Relaxed surfaces of Be3Cu (R3m)

Miller indices refer to the conventional cell with roughly a = 4.2 Å, c = 20.4 Å. A slab's termination, or an adsorbate's site, needn't be the most stable one. Unless it was free, the lattice is the bulk crystal's, which may come from another functional.

A (0001) slab with Cl added as an adsorbate (54 Be, 1 Cl and 18 Cu atoms), relaxed in r2SCAN with the first 36 atoms held:
73
Lattice="0 7.2545 0 -6.2826 3.6273 0 0 0 26.5307" pbc="T T F"
Be 0 0 6.105
Be -2.094 3.627 6.105
Be -4.188 7.255 6.105
Be -4.188 2.418 6.157
Be 0 2.418 6.157
Be -2.094 6.045 6.157
Cu -2.094 1.209 6.643
Cu -4.188 4.836 6.643
Cu 0 4.836 6.643
Be 0 1.217 7.938
Be -5.229 3.019 7.938
Be -3.148 3.019 7.938
Be -1.041 3.019 7.938
Be -2.094 4.844 7.938
Be -5.242 6.646 7.938
Be -3.135 6.646 7.938
Be -1.054 6.646 7.938
Be -4.188 8.471 7.938
Cu -2.094 1.209 9.249
Cu -4.188 4.836 9.249
Cu 0 4.836 9.249
Be 0 0 9.665
Be -2.094 3.627 9.665
Be -4.188 7.255 9.665
Cu -4.188 2.418 10.151
Cu 0 2.418 10.151
Cu -2.094 6.045 10.151
Be -1.047 0.604 11.376
Be -2.094 2.418 11.376
Be -5.236 4.232 11.376
Be -3.141 4.232 11.376
Be -1.047 4.232 11.376
Be -4.188 6.046 11.376
Be 0 6.046 11.376
Be -5.235 7.859 11.376
Be -3.142 7.859 11.376
Be -6.279 6.047 12.691
Be -2.097 6.048 12.691
Be -4.189 9.67 12.691
Be -2.094 1.209 13.08
Be -4.189 4.837 13.08
Be 0.001 4.837 13.08
Cu 0 0 13.479
Cu -2.094 3.628 13.463
Cu -4.189 7.255 13.49
Be -3.145 1.823 14.795
Be -1.048 1.809 14.798
Be -4.193 3.63 14.798
Be -0.007 3.62 14.795
Be -5.227 5.445 14.801
Be -3.132 5.439 14.795
Be -1.043 5.443 14.798
Be -2.102 7.26 14.801
Be -5.236 9.059 14.801
Cu -2.094 3.627 16.031
Cu 0 0 16.093
Cu -4.189 7.255 16.143
Be -6.265 6.008 16.589
Be -2.07 6.08 16.588
Be -4.23 9.677 16.588
Cu -2.128 1.265 16.828
Cu -4.124 4.838 16.828
Cu -0.032 4.781 16.828
Be -2.977 2.819 18.252
Be -0.953 3.27 18.251
Be -2.356 4.797 18.252
Be -0.555 1.099 18.373
Be -5.055 3.559 18.373
Be -5.094 6.073 18.386
Be -0.675 6.226 18.374
Be -2.713 7.06 18.386
Be -4.76 8.632 18.386
Cl -4.189 7.256 19.864

A (0001) slab with Cl added as an adsorbate (54 Be, 1 Cl and 18 Cu atoms), relaxed in r2SCAN with the first 36 atoms held:
73
Lattice="0 7.2545 0 -6.2826 3.6273 0 0 0 26.5307" pbc="T T F"
Be 0 0 6.105
Be -2.094 3.627 6.105
Be -4.188 7.255 6.105
Be -4.188 2.418 6.157
Be 0 2.418 6.157
Be -2.094 6.045 6.157
Cu -2.094 1.209 6.643
Cu -4.188 4.836 6.643
Cu 0 4.836 6.643
Be 0 1.217 7.938
Be -5.229 3.019 7.938
Be -3.148 3.019 7.938
Be -1.041 3.019 7.938
Be -2.094 4.844 7.938
Be -5.242 6.646 7.938
Be -3.135 6.646 7.938
Be -1.054 6.646 7.938
Be -4.188 8.471 7.938
Cu -2.094 1.209 9.249
Cu -4.188 4.836 9.249
Cu 0 4.836 9.249
Be 0 0 9.665
Be -2.094 3.627 9.665
Be -4.188 7.255 9.665
Cu -4.188 2.418 10.151
Cu 0 2.418 10.151
Cu -2.094 6.045 10.151
Be -1.047 0.604 11.376
Be -2.094 2.418 11.376
Be -5.236 4.232 11.376
Be -3.141 4.232 11.376
Be -1.047 4.232 11.376
Be -4.188 6.046 11.376
Be 0 6.046 11.376
Be -5.235 7.859 11.376
Be -3.142 7.859 11.376
Be -4.188 2.418 12.656
Be 0 2.418 12.656
Be -2.094 6.045 12.697
Be -4.178 4.843 13.089
Be -0.011 4.843 13.089
Be -2.094 8.451 13.089
Cu -6.277 3.63 13.459
Cu -2.094 3.621 13.459
Cu -4.194 7.258 13.459
Be -1.047 1.802 14.792
Be -4.178 3.633 14.792
Be -0.01 3.633 14.792
Be -5.225 5.447 14.792
Be -3.138 5.443 14.822
Be -1.05 5.443 14.822
Be -2.094 7.251 14.822
Be -5.246 9.074 14.792
Be -3.141 9.056 14.792
Cu -6.257 3.642 16.042
Cu -2.094 3.597 16.042
Cu -4.214 7.269 16.042
Be -4.188 2.418 16.504
Be 0 2.418 16.504
Be -2.094 6.045 16.6
Cu -4.16 4.853 17.014
Cu -0.029 4.853 17.014
Cu -2.094 8.43 17.014
Be -3.103 2.993 18.171
Be -1.086 2.993 18.171
Be -5.229 3.071 18.171
Be -6.238 4.818 18.171
Be -5.242 6.698 18.171
Be -4.233 8.445 18.171
Be -2.094 4.776 18.338
Be -3.194 6.68 18.338
Be -0.995 6.68 18.338
Cl -2.094 6.045 20.018

A (0001) slab (54 Be and 18 Cu atoms), relaxed in r2SCAN with the first 36 atoms held:
72
Lattice="0 7.2545 0 -6.2826 3.6273 0 0 0 26.5307" pbc="T T F"
Be 0 0 6.105
Be -2.094 3.627 6.105
Be -4.188 7.255 6.105
Be -4.188 2.418 6.157
Be 0 2.418 6.157
Be -2.094 6.045 6.157
Cu -2.094 1.209 6.643
Cu -4.188 4.836 6.643
Cu 0 4.836 6.643
Be 0 1.217 7.938
Be -5.229 3.019 7.938
Be -3.148 3.019 7.938
Be -1.041 3.019 7.938
Be -2.094 4.844 7.938
Be -5.242 6.646 7.938
Be -3.135 6.646 7.938
Be -1.054 6.646 7.938
Be -4.188 8.471 7.938
Cu -2.094 1.209 9.249
Cu -4.188 4.836 9.249
Cu 0 4.836 9.249
Be 0 0 9.665
Be -2.094 3.627 9.665
Be -4.188 7.255 9.665
Cu -4.188 2.418 10.151
Cu 0 2.418 10.151
Cu -2.094 6.045 10.151
Be -1.047 0.604 11.376
Be -2.094 2.418 11.376
Be -5.236 4.232 11.376
Be -3.141 4.232 11.376
Be -1.047 4.232 11.376
Be -4.188 6.046 11.376
Be 0 6.046 11.376
Be -5.235 7.859 11.376
Be -3.142 7.859 11.376
Be -4.188 2.418 12.689
Be 0 2.419 12.689
Be -2.095 6.045 12.689
Be -2.094 1.209 13.084
Be -4.189 4.836 13.084
Be 0 4.837 13.084
Cu 0 0 13.47
Cu -2.094 3.627 13.469
Cu -4.188 7.255 13.47
Be -3.14 1.817 14.804
Be -1.044 1.81 14.803
Be -4.193 3.627 14.803
Be -0.004 3.627 14.804
Be -5.233 5.445 14.804
Be -3.139 5.437 14.804
Be -1.045 5.445 14.803
Be -2.099 7.254 14.804
Be -5.233 9.064 14.804
Cu 0 0 16.069
Cu -2.094 3.627 16.062
Cu -4.188 7.254 16.069
Be -6.281 6.046 16.599
Be -2.095 6.047 16.599
Be -4.189 9.671 16.599
Cu -2.094 1.211 16.839
Cu -4.186 4.835 16.839
Cu -0.002 4.835 16.839
Be -0.395 1.164 18.337
Be -2.906 2.705 18.336
Be -5.077 3.387 18.337
Be -0.89 3.386 18.336
Be -2.487 4.791 18.336
Be -4.998 6.328 18.343
Be -0.81 6.33 18.337
Be -2.981 7.017 18.343
Be -4.586 8.419 18.343

A (0001) slab with OH added as an adsorbate (54 Be, 18 Cu, 1 H and 1 O atoms), relaxed in r2SCAN with the first 36 atoms held:
74
Lattice="0 7.2545 0 -6.2826 3.6273 0 0 0 26.5307" pbc="T T F"
Be 0 0 6.105
Be -2.094 3.627 6.105
Be -4.188 7.255 6.105
Be -4.188 2.418 6.157
Be 0 2.418 6.157
Be -2.094 6.045 6.157
Cu -2.094 1.209 6.643
Cu -4.188 4.836 6.643
Cu 0 4.836 6.643
Be 0 1.217 7.938
Be -5.229 3.019 7.938
Be -3.148 3.019 7.938
Be -1.041 3.019 7.938
Be -2.094 4.844 7.938
Be -5.242 6.646 7.938
Be -3.135 6.646 7.938
Be -1.054 6.646 7.938
Be -4.188 8.471 7.938
Cu -2.094 1.209 9.249
Cu -4.188 4.836 9.249
Cu 0 4.836 9.249
Be 0 0 9.665
Be -2.094 3.627 9.665
Be -4.188 7.255 9.665
Cu -4.188 2.418 10.151
Cu 0 2.418 10.151
Cu -2.094 6.045 10.151
Be -1.047 0.604 11.376
Be -2.094 2.418 11.376
Be -5.236 4.232 11.376
Be -3.141 4.232 11.376
Be -1.047 4.232 11.376
Be -4.188 6.046 11.376
Be 0 6.046 11.376
Be -5.235 7.859 11.376
Be -3.142 7.859 11.376
Be -0.002 2.416 12.69
Be -2.094 6.044 12.69
Be -4.189 9.672 12.69
Be -4.191 4.835 13.081
Be 0 4.836 13.081
Be -2.095 8.461 13.081
Cu -2.096 3.626 13.479
Cu -4.189 7.253 13.461
Cu -0.001 7.253 13.48
Be -1.057 1.813 14.801
Be -4.185 3.632 14.801
Be -5.238 5.436 14.801
Be -3.141 5.447 14.796
Be -1.045 5.431 14.802
Be -6.277 7.247 14.796
Be -2.092 7.253 14.802
Be -5.239 9.068 14.802
Be -3.151 9.063 14.797
Cu -4.19 7.252 16.036
Cu -2.096 3.624 16.093
Cu -0.002 7.251 16.108
Be -0.028 2.387 16.583
Be -4.203 2.452 16.584
Be -2.058 6.034 16.584
Cu -4.16 4.881 16.845
Cu -6.259 8.41 16.848
Cu -2.152 8.463 16.847
Be -3.295 6.458 18.254
Be -5.323 6.869 18.252
Be -3.954 8.42 18.253
Be -1.196 2.506 18.382
Be -3.517 3.405 18.383
Be -5.769 4.739 18.386
Be -1.579 4.96 18.384
Be -1.228 7.138 18.389
Be -5.577 9.872 18.391
O -2.098 3.621 19.259
H -2.099 3.616 20.22

A (0001) slab with OH added as an adsorbate (54 Be, 18 Cu, 1 H and 1 O atoms), relaxed in r2SCAN with the first 36 atoms held:
74
Lattice="0 7.2545 0 -6.2826 3.6273 0 0 0 26.5307" pbc="T T F"
Be 0 0 6.105
Be -2.094 3.627 6.105
Be -4.188 7.255 6.105
Be -4.188 2.418 6.157
Be 0 2.418 6.157
Be -2.094 6.045 6.157
Cu -2.094 1.209 6.643
Cu -4.188 4.836 6.643
Cu 0 4.836 6.643
Be 0 1.217 7.938
Be -5.229 3.019 7.938
Be -3.148 3.019 7.938
Be -1.041 3.019 7.938
Be -2.094 4.844 7.938
Be -5.242 6.646 7.938
Be -3.135 6.646 7.938
Be -1.054 6.646 7.938
Be -4.188 8.471 7.938
Cu -2.094 1.209 9.249
Cu -4.188 4.836 9.249
Cu 0 4.836 9.249
Be 0 0 9.665
Be -2.094 3.627 9.665
Be -4.188 7.255 9.665
Cu -4.188 2.418 10.151
Cu 0 2.418 10.151
Cu -2.094 6.045 10.151
Be -1.047 0.604 11.376
Be -2.094 2.418 11.376
Be -5.236 4.232 11.376
Be -3.141 4.232 11.376
Be -1.047 4.232 11.376
Be -4.188 6.046 11.376
Be 0 6.046 11.376
Be -5.235 7.859 11.376
Be -3.142 7.859 11.376
Be -0.001 2.417 12.664
Be -2.095 6.044 12.664
Be -4.189 9.672 12.69
Be -4.189 4.827 13.088
Be -6.276 8.467 13.088
Be -2.102 8.467 13.088
Cu -2.09 3.629 13.464
Cu -4.189 7.249 13.464
Cu -0.005 7.256 13.464
Be -1.057 1.817 14.797
Be -4.19 3.623 14.812
Be -5.236 5.43 14.797
Be -3.143 5.43 14.796
Be -1.039 5.445 14.796
Be -6.275 7.259 14.796
Be -2.104 7.258 14.796
Be -5.234 9.068 14.813
Be -3.145 9.068 14.812
Cu -2.073 3.639 16.053
Cu -4.19 7.226 16.054
Cu -0.024 7.266 16.054
Be -0.001 2.417 16.52
Be -2.095 6.044 16.52
Be -4.189 9.672 16.565
Cu -4.19 4.805 17.007
Cu -6.259 8.477 17.007
Cu -2.122 8.476 17.007
Be -0.057 1.19 18.205
Be -1.035 3.075 18.206
Be -2.05 4.818 18.205
Be -5.198 6.606 18.209
Be -3.181 6.613 18.206
Be -1.061 6.695 18.207
Be -3.084 3.048 18.355
Be -5.293 3.056 18.355
Be -4.196 8.394 18.355
O -4.191 9.67 19.408
H -4.192 9.667 20.369

A (01-12) slab (27 Be and 9 Cu atoms), relaxed in r2SCAN with the first 18 atoms held:
36
Lattice="4.1884 0 0 0 7.2498 0 0 0 23.119" pbc="T T F"
Be 2.094 1.179 5.866
Be 1.017 3.038 5.857
Be 3.172 3.038 5.857
Be 0 4.801 5.857
Be 1.077 6.67 5.872
Be 3.111 6.67 5.872
Cu 0 1.17 7.113
Cu 2.094 4.879 7.079
Be 2.094 2.428 7.514
Be 0 6.033 7.518
Cu 0 3.624 7.997
Be 2.094 7.245 7.98
Be 1.047 1.803 9.24
Be 3.141 1.803 9.24
Be 2.094 3.624 9.242
Be 1.047 5.439 9.243
Be 3.141 5.439 9.243
Be 0 7.246 9.242
Cu 2.094 7.199 10.507
Cu 0 3.679 10.559
Be 2.094 4.828 10.943
Be 0 1.209 10.96
Cu 2.094 2.401 11.34
Be 0 6.044 11.36
Be 1.053 0.592 12.676
Be 3.135 0.592 12.676
Be 0 2.42 12.672
Be 1.041 4.224 12.655
Be 3.147 4.224 12.655
Be 2.094 6.042 12.662
Cu 2.094 2.492 13.907
Cu 0 5.976 13.88
Be 0 3.632 14.446
Be 2.094 4.81 14.461
Be 2.094 7.232 14.452
Cu 0 1.201 14.592

A (01-12) slab with Cl added as an adsorbate (54 Be, 1 Cl and 18 Cu atoms), relaxed in r2SCAN with the first 36 atoms held:
73
Lattice="4.1884 7.2498 0 -4.1884 7.2498 0 0 0 23.119" pbc="T T F"
Be -1.017 3.038 5.857
Be 1.017 3.038 5.857
Be 0 4.801 5.857
Be -3.111 6.67 5.872
Be -1.077 6.67 5.872
Be 1.077 6.67 5.872
Be 3.111 6.67 5.872
Be -2.094 8.429 5.866
Be 2.094 8.429 5.866
Be -1.017 10.288 5.857
Be 1.017 10.288 5.857
Be 0 12.051 5.857
Cu 0 1.17 7.113
Cu -2.094 4.879 7.079
Cu 2.094 4.879 7.079
Cu 0 8.42 7.113
Be 0 6.033 7.518
Be -2.094 9.678 7.514
Be 2.094 9.678 7.514
Be 0 13.283 7.518
Cu 0 3.624 7.997
Be -2.094 7.245 7.98
Be 2.094 7.245 7.98
Cu 0 10.874 7.997
Be -2.094 3.624 9.242
Be 2.094 3.624 9.242
Be -3.141 5.439 9.243
Be -1.047 5.439 9.243
Be 1.047 5.439 9.243
Be 3.141 5.439 9.243
Be 0 7.246 9.242
Be -3.141 9.053 9.24
Be -1.047 9.053 9.24
Be 1.047 9.053 9.24
Be 3.141 9.053 9.24
Be 0 14.496 9.242
Cu 0 3.677 10.547
Cu -2.094 7.199 10.525
Cu 2.094 7.212 10.483
Cu 0 10.926 10.548
Be 2.095 4.821 10.922
Be 0.017 1.204 10.96
Be -2.094 4.829 10.97
Be -0.017 8.454 10.96
Be -0.006 6.051 11.326
Cu -2.094 9.645 11.338
Be 0.005 13.301 11.325
Cu 2.094 9.662 11.357
Be 1.048 4.222 12.613
Be 2.093 6.049 12.586
Be -1.049 11.471 12.615
Be -0.006 2.43 12.65
Be -1.044 4.246 12.715
Be -2.094 6.047 12.7
Be -3.144 7.842 12.719
Be -1.045 7.843 12.72
Be 1.059 7.849 12.653
Be 3.129 7.85 12.654
Be 0.006 9.679 12.651
Be 1.044 11.496 12.716
Cu 0.074 5.992 13.78
Cu -0.074 13.242 13.779
Cu -2.094 9.736 13.909
Cu 2.094 9.767 13.922
Be 0.069 3.623 14.427
Be 2.092 4.842 14.423
Be 2.093 7.199 14.427
Be -0.067 10.872 14.428
Cu -0.052 1.229 14.578
Be -2.092 4.858 14.589
Be -2.094 7.268 14.561
Cu 0.053 8.479 14.578
Cl -2.091 6.086 16.244

A (01-12) slab with Cl added as an adsorbate (54 Be, 1 Cl and 18 Cu atoms), relaxed in r2SCAN with the first 36 atoms held:
73
Lattice="4.1884 7.2498 0 -4.1884 7.2498 0 0 0 23.119" pbc="T T F"
Cu 0 1.203 6.024
Cu 0 8.453 6.024
Be -2.094 4.812 6.149
Be 2.094 4.812 6.149
Be 0 3.631 6.167
Be -2.094 7.235 6.161
Be 2.094 7.235 6.161
Be 0 10.881 6.167
Cu 0 5.977 6.735
Cu -2.094 9.744 6.698
Cu 2.094 9.744 6.698
Cu 0 13.226 6.735
Be 0 2.42 7.949
Be -2.094 6.043 7.949
Be 2.094 6.043 7.949
Be -3.135 7.843 7.941
Be -1.053 7.843 7.941
Be 1.053 7.843 7.941
Be 3.135 7.843 7.941
Be 0 9.67 7.949
Be -1.041 4.224 7.959
Be 1.041 4.224 7.959
Be -1.041 11.474 7.959
Be 1.041 11.474 7.959
Be 0 6.039 9.24
Cu -2.094 9.657 9.242
Cu 2.094 9.657 9.242
Be 0 13.289 9.24
Be 0 1.198 9.67
Be -2.094 4.834 9.666
Be 2.094 4.834 9.666
Be 0 8.448 9.67
Cu 0 3.679 10.075
Cu -2.094 7.206 10.109
Cu 2.094 7.206 10.109
Cu 0 10.929 10.075
Be 1.035 1.824 11.366
Be -2.089 3.625 11.399
Be 2.094 3.632 11.395
Be -3.13 5.434 11.381
Be -1.04 5.442 11.393
Be 1.047 5.438 11.386
Be 3.142 5.444 11.391
Be -4.177 7.242 11.352
Be 0.004 7.239 11.382
Be -1.063 9.046 11.397
Be 3.124 9.048 11.371
Be 1.031 9.059 11.395
Be 2.112 7.248 12.594
Be -2.106 7.255 12.588
Cu -0.011 3.613 12.658
Cu -0.009 10.867 12.695
Be 0.056 13.296 13.114
Be 0.035 6.031 13.166
Be 2.06 9.645 13.159
Be -2.154 9.69 13.162
Cu -0.021 1.127 13.342
Cu -0.034 8.342 13.413
Cu -2.06 4.954 13.462
Cu 2.097 4.961 13.456
Be 3.076 6.513 14.775
Be -3.197 6.96 14.803
Be 0.294 12.028 14.832
Be 0.704 2.591 14.903
Be -1.296 3.363 14.863
Be 0.351 4.718 14.94
Be -1.156 6.495 14.934
Be 1.046 6.96 14.917
Be -1.748 8.504 14.883
Be 2.541 8.509 14.937
Be 0.735 9.909 14.887
Be -1.326 10.645 14.927
Cl 0.081 6.044 16.59

A (01-12) slab with Cl added as an adsorbate (54 Be, 1 Cl and 18 Cu atoms), relaxed in r2SCAN with the first 36 atoms held:
73
Lattice="4.1884 7.2498 0 -4.1884 7.2498 0 0 0 23.119" pbc="T T F"
Cu 0 1.203 6.024
Cu 0 8.453 6.024
Be -2.094 4.812 6.149
Be 2.094 4.812 6.149
Be 0 3.631 6.167
Be -2.094 7.235 6.161
Be 2.094 7.235 6.161
Be 0 10.881 6.167
Cu 0 5.977 6.735
Cu -2.094 9.744 6.698
Cu 2.094 9.744 6.698
Cu 0 13.226 6.735
Be 0 2.42 7.949
Be -2.094 6.043 7.949
Be 2.094 6.043 7.949
Be -3.135 7.843 7.941
Be -1.053 7.843 7.941
Be 1.053 7.843 7.941
Be 3.135 7.843 7.941
Be 0 9.67 7.949
Be -1.041 4.224 7.959
Be 1.041 4.224 7.959
Be -1.041 11.474 7.959
Be 1.041 11.474 7.959
Be 0 6.039 9.24
Cu -2.094 9.657 9.242
Cu 2.094 9.657 9.242
Be 0 13.289 9.24
Be 0 1.198 9.67
Be -2.094 4.834 9.666
Be 2.094 4.834 9.666
Be 0 8.448 9.67
Cu 0 3.679 10.075
Cu -2.094 7.206 10.109
Cu 2.094 7.206 10.109
Cu 0 10.929 10.075
Be 1.044 1.808 11.372
Be -2.089 3.625 11.363
Be 2.09 3.625 11.363
Be -3.14 5.438 11.383
Be -1.046 5.436 11.375
Be 1.046 5.436 11.375
Be 3.14 5.438 11.383
Be 0 7.246 11.366
Be -1.046 9.058 11.363
Be 1.045 9.059 11.362
Be 3.143 9.057 11.372
Be 0 14.495 11.381
Be -2.094 7.24 12.631
Be 2.094 7.238 12.631
Cu 0 10.877 12.615
Cu -0.001 3.628 12.717
Be 0.001 6.037 13.086
Be -2.093 9.676 13.083
Be 2.09 9.676 13.084
Be 0.001 13.285 13.108
Cu -0.001 1.169 13.505
Cu -2.096 4.884 13.547
Cu 2.096 4.883 13.548
Cu 0 8.42 13.472
Be -1.072 6.686 14.724
Be 1.065 6.7 14.727
Be -2.055 8.421 14.717
Be 2.076 8.42 14.714
Be -1.009 10.282 14.728
Be 0.991 10.256 14.732
Be -1.089 3.015 14.756
Be 1.069 2.988 14.755
Be 0.011 4.871 14.764
Be -3.11 6.679 14.766
Be 3.105 6.664 14.767
Be 0.012 12.047 14.774
Cl -0.002 3.605 16.403

A (01-12) slab with Cl added as an adsorbate (54 Be, 1 Cl and 18 Cu atoms), relaxed in r2SCAN with the first 36 atoms held:
73
Lattice="4.1884 7.2498 0 -4.1884 7.2498 0 0 0 23.119" pbc="T T F"
Be -1.017 3.038 5.857
Be 1.017 3.038 5.857
Be 0 4.801 5.857
Be -3.111 6.67 5.872
Be -1.077 6.67 5.872
Be 1.077 6.67 5.872
Be 3.111 6.67 5.872
Be -2.094 8.429 5.866
Be 2.094 8.429 5.866
Be -1.017 10.288 5.857
Be 1.017 10.288 5.857
Be 0 12.051 5.857
Cu 0 1.17 7.113
Cu -2.094 4.879 7.079
Cu 2.094 4.879 7.079
Cu 0 8.42 7.113
Be 0 6.033 7.518
Be -2.094 9.678 7.514
Be 2.094 9.678 7.514
Be 0 13.283 7.518
Cu 0 3.624 7.997
Be -2.094 7.245 7.98
Be 2.094 7.245 7.98
Cu 0 10.874 7.997
Be -2.094 3.624 9.242
Be 2.094 3.624 9.242
Be -3.141 5.439 9.243
Be -1.047 5.439 9.243
Be 1.047 5.439 9.243
Be 3.141 5.439 9.243
Be 0 7.246 9.242
Be -3.141 9.053 9.24
Be -1.047 9.053 9.24
Be 1.047 9.053 9.24
Be 3.141 9.053 9.24
Be 0 14.496 9.242
Cu 0.008 3.677 10.547
Cu -2.094 7.201 10.496
Cu 2.094 7.201 10.53
Cu -0.008 10.927 10.547
Be -2.094 4.829 10.926
Be 2.094 4.847 10.949
Be -0.003 1.204 10.97
Be 0.003 8.453 10.97
Be 0.005 6.048 11.346
Cu 2.094 9.647 11.31
Be -0.005 13.298 11.346
Cu -2.094 9.64 11.357
Be -1.04 4.23 12.61
Be 1.038 4.217 12.635
Be -2.094 6.042 12.622
Be -1.038 11.467 12.635
Be 1.04 11.48 12.61
Be -0.006 2.414 12.693
Be 2.094 6.03 12.721
Be -3.14 7.843 12.703
Be -1.048 7.843 12.703
Be 1.054 7.842 12.708
Be 3.135 7.842 12.708
Be 0.006 9.664 12.693
Cu -0.023 5.962 13.841
Cu 2.094 9.789 13.831
Cu 0.023 13.212 13.841
Cu -2.094 9.738 13.927
Be -0.019 3.666 14.436
Be -2.094 4.821 14.435
Be 0.019 10.916 14.436
Be 2.094 4.729 14.451
Be -2.094 7.177 14.451
Cu 0.004 1.212 14.628
Be 2.094 7.188 14.56
Cu -0.004 8.462 14.628
Cl 2.094 7.793 16.411

A (01-12) slab (54 Be and 18 Cu atoms), relaxed in r2SCAN with the first 36 atoms held:
72
Lattice="4.1884 7.2498 0 -4.1884 7.2498 0 0 0 23.119" pbc="T T F"
Cu 0 1.203 6.024
Cu 0 8.453 6.024
Be -2.094 4.812 6.149
Be 2.094 4.812 6.149
Be 0 3.631 6.167
Be -2.094 7.235 6.161
Be 2.094 7.235 6.161
Be 0 10.881 6.167
Cu 0 5.977 6.735
Cu -2.094 9.744 6.698
Cu 2.094 9.744 6.698
Cu 0 13.226 6.735
Be 0 2.42 7.949
Be -2.094 6.043 7.949
Be 2.094 6.043 7.949
Be -3.135 7.843 7.941
Be -1.053 7.843 7.941
Be 1.053 7.843 7.941
Be 3.135 7.843 7.941
Be 0 9.67 7.949
Be -1.041 4.224 7.959
Be 1.041 4.224 7.959
Be -1.041 11.474 7.959
Be 1.041 11.474 7.959
Be 0 6.039 9.24
Cu -2.094 9.657 9.242
Cu 2.094 9.657 9.242
Be 0 13.289 9.24
Be 0 1.198 9.67
Be -2.094 4.834 9.666
Be 2.094 4.834 9.666
Be 0 8.448 9.67
Cu 0 3.679 10.075
Cu -2.094 7.206 10.109
Cu 2.094 7.206 10.109
Cu 0 10.929 10.075
Be 1.037 1.819 11.379
Be -2.087 3.623 11.387
Be -1.043 5.443 11.381
Be 1.049 5.432 11.378
Be -4.179 7.242 11.368
Be 0.009 7.243 11.368
Be -1.061 9.049 11.383
Be 3.127 9.048 11.382
Be 1.037 9.068 11.38
Be -2.087 10.873 11.386
Be -1.043 12.692 11.383
Be 1.049 12.681 11.379
Be -2.091 7.245 12.618
Be 2.097 7.243 12.618
Cu -0.003 3.62 12.66
Cu -0.001 10.869 12.661
Be 0.031 6.039 13.146
Be 0.032 13.288 13.148
Be -2.126 9.677 13.188
Be 2.063 9.672 13.188
Cu -0.021 1.135 13.341
Cu -0.021 8.383 13.344
Cu -2.075 4.926 13.401
Cu 2.108 4.924 13.401
Be 0.362 4.748 14.84
Be -3.227 7.011 14.85
Be 0.965 7.007 14.847
Be 0.371 11.999 14.843
Be 0.706 2.606 14.914
Be -1.32 3.428 14.944
Be -1.202 6.405 14.864
Be 2.988 6.398 14.867
Be -1.645 8.477 14.949
Be 0.709 9.854 14.914
Be -1.318 10.68 14.945
Be 2.549 8.473 14.951

A (01-12) slab with OH added as an adsorbate (54 Be, 18 Cu, 1 H and 1 O atoms), relaxed in r2SCAN with the first 36 atoms held:
74
Lattice="4.1884 7.2498 0 -4.1884 7.2498 0 0 0 23.119" pbc="T T F"
Cu 0 1.203 6.024
Cu 0 8.453 6.024
Be -2.094 4.812 6.149
Be 2.094 4.812 6.149
Be 0 3.631 6.167
Be -2.094 7.235 6.161
Be 2.094 7.235 6.161
Be 0 10.881 6.167
Cu 0 5.977 6.735
Cu -2.094 9.744 6.698
Cu 2.094 9.744 6.698
Cu 0 13.226 6.735
Be 0 2.42 7.949
Be -2.094 6.043 7.949
Be 2.094 6.043 7.949
Be -3.135 7.843 7.941
Be -1.053 7.843 7.941
Be 1.053 7.843 7.941
Be 3.135 7.843 7.941
Be 0 9.67 7.949
Be -1.041 4.224 7.959
Be 1.041 4.224 7.959
Be -1.041 11.474 7.959
Be 1.041 11.474 7.959
Be 0 6.039 9.24
Cu -2.094 9.657 9.242
Cu 2.094 9.657 9.242
Be 0 13.289 9.24
Be 0 1.198 9.67
Be -2.094 4.834 9.666
Be 2.094 4.834 9.666
Be 0 8.448 9.67
Cu 0 3.679 10.075
Cu -2.094 7.206 10.109
Cu 2.094 7.206 10.109
Cu 0 10.929 10.075
Be 2.092 3.626 11.393
Be -3.134 5.449 11.386
Be -1.041 5.428 11.383
Be 1.053 5.443 11.379
Be -0.004 7.235 11.364
Be 4.182 7.244 11.37
Be -3.142 9.057 11.39
Be -1.048 9.058 11.387
Be 1.048 9.052 11.378
Be 3.136 9.067 11.367
Be 2.085 10.877 11.389
Be -1.035 12.683 11.371
Be -2.121 7.246 12.634
Be 2.094 7.242 12.561
Cu 0.013 3.642 12.674
Cu 0.011 10.849 12.674
Be 0.039 6.03 13.166
Be 2.083 9.635 13.172
Be -2.099 9.672 13.2
Be -0.02 13.311 13.163
Cu -0.06 1.167 13.337
Cu -0.008 8.351 13.343
Cu -2.094 4.914 13.385
Cu 2.137 4.927 13.374
Be -0.76 2.706 14.831
Be -0.974 6.964 14.822
Be 1.264 3.53 14.919
Be -2.638 8.383 14.921
Be -0.699 9.849 14.889
Be -0.375 11.998 14.851
Be -0.55 4.803 15.005
Be 1.179 6.086 15.017
Be -2.908 6.182 15.045
Be 3.49 7.039 14.979
Be 1.487 8.601 14.99
Be 1.342 10.76 14.996
O 2.057 7.265 15.826
H 2.074 7.277 16.788
